Relaxed structures: I4/mcm Hf2Si(001) on Fm-3m Au(100)

1 cell of Hf2Si(001) on 5 of Au(100), with [010] along [01-3]; the film is strained by −0.6% and −0.6% in the plane and +0.4% along its normal. The learned potential PET-MAD placed the film on the substrate, for up to three pairs of terminations. DFT then relaxed up to 6 Å on each side of the interface, with the rest of the substrate held and the rest of the film rigid, and the same atoms of each slab alone.

The strained slab of I4/mcm Hf2Si(001) alone (20 Hf and 10 Si atoms), relaxed in r2SCAN+rVV10:
30
Lattice="2.9074 5.8147 0 -5.8147 2.9074 0 0 0 25.6" pbc="T T F"
Hf -1.925 1.401 7.06
Hf -4.309 3.897 7.062
Hf 1.915 4.418 7.061
Hf -1.513 4.828 7.061
Si -0.004 2.909 8.251
Si -1.458 7.27 8.252
Hf -0.086 0.459 9.565
Hf -2.454 2.991 9.566
Hf 0.078 5.359 9.566
Hf -3.369 5.734 9.566
Si -0.004 2.909 10.889
Si -1.458 7.27 10.889
Hf -1.913 1.366 12.177
Hf -4.276 3.908 12.177
Hf 1.904 4.452 12.177
Hf -1.548 4.817 12.177
Si -0.004 2.909 13.472
Si -1.458 7.27 13.472
Hf -0.099 0.457 14.786
Hf -2.459 3.001 14.783
Hf 0.087 5.362 14.785
Hf -3.366 5.722 14.786
Si -0.006 2.909 16.069
Si -1.459 7.269 16.069
Hf -1.947 1.462 17.384
Hf -4.37 3.877 17.379
Hf 1.935 4.355 17.384
Hf -1.454 4.85 17.385
Si -0.005 2.909 18.531
Si -1.457 7.271 18.528

The interface (30 Au, 20 Hf and 10 Si atoms), relaxed in r2SCAN+rVV10:
60
Lattice="2.9074 5.8147 0 -5.8147 2.9074 0 0 0 38.4" pbc="T T F"
Au -1.451 1.448 7.196
Au -4.358 4.355 7.196
Au -1.451 4.355 7.196
Au 1.456 4.355 7.196
Au -1.451 7.262 7.196
Au -2.906 2.9 9.233
Au 0.001 2.9 9.233
Au -2.906 5.807 9.233
Au 0.001 5.807 9.233
Au -2.906 8.715 9.233
Au -1.447 1.457 11.301
Au -4.354 4.364 11.301
Au -1.447 4.364 11.301
Au 1.46 4.364 11.301
Au -1.447 7.271 11.301
Au -0.003 0.003 13.345
Au -2.893 2.916 13.345
Au 0.009 2.905 13.345
Au -2.901 5.82 13.338
Au 0.003 5.829 13.345
Au -1.45 1.461 15.422
Au -4.352 4.385 15.39
Au -1.465 4.373 15.389
Au 1.475 4.364 15.39
Au -1.454 7.26 15.39
Au 0.167 2.986 17.461
Au -2.974 3.081 17.461
Au -0.162 5.753 17.462
Au -2.834 8.566 17.461
Au -2.905 5.824 18.012
Si -1.451 1.462 18.544
Hf -1.427 3.985 19.745
Hf -4.743 4.346 19.745
Hf 1.433 4.755 19.745
Hf -1.066 7.301 19.745
Si -1.451 1.463 20.969
Si -2.905 5.824 21.107
Hf 0.448 2.998 22.295
Hf -2.987 3.362 22.295
Hf -0.443 5.742 22.295
Hf -2.823 8.286 22.295
Si -1.451 1.463 23.634
Si -2.905 5.824 23.613
Hf -1.362 3.916 24.905
Hf -4.813 4.281 24.905
Hf 1.367 4.825 24.905
Hf -0.996 7.367 24.905
Si -1.453 1.464 26.183
Si -2.906 5.824 26.215
Hf 0.459 3.007 27.515
Hf -2.997 3.374 27.516
Hf -0.454 5.733 27.517
Hf -2.814 8.273 27.514
Si -1.452 1.461 28.771
Si -2.906 5.823 28.811
Hf -1.434 3.874 30.029
Hf -4.851 4.354 30.031
Hf 1.44 4.858 30.031
Hf -0.96 7.3 30.028
Si -1.45 1.461 31.246

The strained slab of I4/mcm Hf2Si(001) alone (20 Hf and 10 Si atoms), relaxed in r2SCAN+rVV10:
30
Lattice="2.9074 5.8147 0 -5.8147 2.9074 0 0 0 25.92" pbc="T T F"
Si -1.456 1.466 6.626
Hf -1.417 3.908 7.84
Hf -4.828 4.334 7.84
Hf 1.413 4.838 7.84
Hf -0.991 7.319 7.84
Si -2.909 5.827 9.038
Si -1.456 1.465 9.066
Hf 0.454 3.002 10.341
Hf -2.992 3.375 10.341
Hf -0.458 5.743 10.341
Hf -2.826 8.278 10.341
Si -1.456 1.466 11.685
Si -2.909 5.826 11.667
Hf -1.366 3.918 12.959
Hf -4.817 4.283 12.959
Hf 1.363 4.828 12.959
Hf -1.001 7.37 12.959
Si -1.457 1.466 14.237
Si -2.91 5.826 14.269
Hf 0.455 3.01 15.569
Hf -3.001 3.376 15.569
Hf -0.459 5.735 15.571
Hf -2.819 8.276 15.568
Si -1.456 1.463 16.825
Si -2.91 5.826 16.865
Hf -1.438 3.877 18.083
Hf -4.855 4.357 18.085
Hf 1.436 4.861 18.085
Hf -0.964 7.303 18.081
Si -1.455 1.464 19.3

The interface (30 Au, 20 Hf and 10 Si atoms), relaxed in r2SCAN+rVV10:
60
Lattice="2.9074 5.8147 0 -5.8147 2.9074 0 0 0 38.4" pbc="T T F"
Au -1.451 1.448 7.577
Au -4.358 4.355 7.577
Au -1.451 4.355 7.577
Au 1.456 4.355 7.577
Au -1.451 7.262 7.577
Au -2.906 2.9 9.614
Au 0.001 2.9 9.614
Au -2.906 5.807 9.614
Au 0.001 5.807 9.614
Au -2.906 8.715 9.614
Au -1.447 1.457 11.682
Au -4.354 4.364 11.682
Au -1.447 4.364 11.682
Au 1.46 4.364 11.682
Au -1.447 7.271 11.682
Au -2.872 5.816 13.625
Au -2.945 2.872 13.721
Au 0.038 3.002 13.695
Au -0.056 0.102 13.775
Au 0.049 5.805 13.878
Au -1.593 7.38 15.675
Au -1.163 1.812 15.819
Au -1.94 4.415 15.82
Au 1.617 3.71 15.92
Au -4.498 4.027 16.708
Au 0.169 5.736 16.88
Au -2.772 2.405 18.343
Au -0.077 3.253 18.332
Au -2.455 5.84 18.32
Au 2.482 5.602 18.421
Si -4.33 4.285 19.171
Si 0.008 5.735 19.288
Hf -0.969 1.463 20.616
Hf 1.539 3.812 20.615
Hf -1.897 4.227 20.611
Hf -1.498 7.654 20.614
Si -4.339 4.282 21.85
Si 0.028 5.74 21.851
Hf -2.799 2.379 23.128
Hf -0.063 3.291 23.129
Hf 2.474 5.656 23.128
Hf -2.428 5.827 23.126
Si -4.338 4.289 24.451
Si 0.024 5.743 24.454
Hf -0.976 1.471 25.734
Hf 1.566 3.834 25.734
Hf -1.885 4.199 25.734
Hf -1.52 7.651 25.734
Si -4.337 4.287 27.035
Si 0.025 5.742 27.035
Hf -2.801 2.377 28.347
Hf -0.061 3.294 28.348
Hf 2.474 5.659 28.347
Hf -2.428 5.825 28.346
Si -4.338 4.286 29.602
Si 0.022 5.74 29.606
Hf -0.956 1.415 30.838
Hf 1.515 3.813 30.836
Hf -1.907 4.253 30.838
Hf -1.468 7.67 30.84

The strained slab of I4/mcm Hf2Si(001) alone (20 Hf and 10 Si atoms), relaxed in r2SCAN+rVV10:
30
Lattice="2.9074 5.8147 0 -5.8147 2.9074 0 0 0 25.6" pbc="T T F"
Si -4.333 4.32 7.095
Si 0.027 5.773 7.095
Hf -0.946 1.427 8.257
Hf 1.496 3.84 8.257
Hf -1.906 4.305 8.257
Hf -1.441 7.707 8.257
Si -4.334 4.319 9.536
Si 0.027 5.773 9.536
Hf -2.792 2.411 10.82
Hf -0.061 3.321 10.821
Hf 2.48 5.685 10.821
Hf -2.425 5.861 10.82
Si -4.334 4.319 12.157
Si 0.028 5.773 12.157
Hf -0.972 1.502 13.419
Hf 1.571 3.865 13.419
Hf -1.881 4.23 13.419
Hf -1.516 7.682 13.419
Si -4.333 4.318 14.721
Si 0.029 5.772 14.72
Hf -2.797 2.408 16.032
Hf -0.057 3.324 16.033
Hf 2.478 5.689 16.032
Hf -2.424 5.856 16.031
Si -4.333 4.317 17.288
Si 0.026 5.771 17.292
Hf -0.951 1.446 18.523
Hf 1.519 3.843 18.521
Hf -1.903 4.284 18.524
Hf -1.463 7.701 18.525
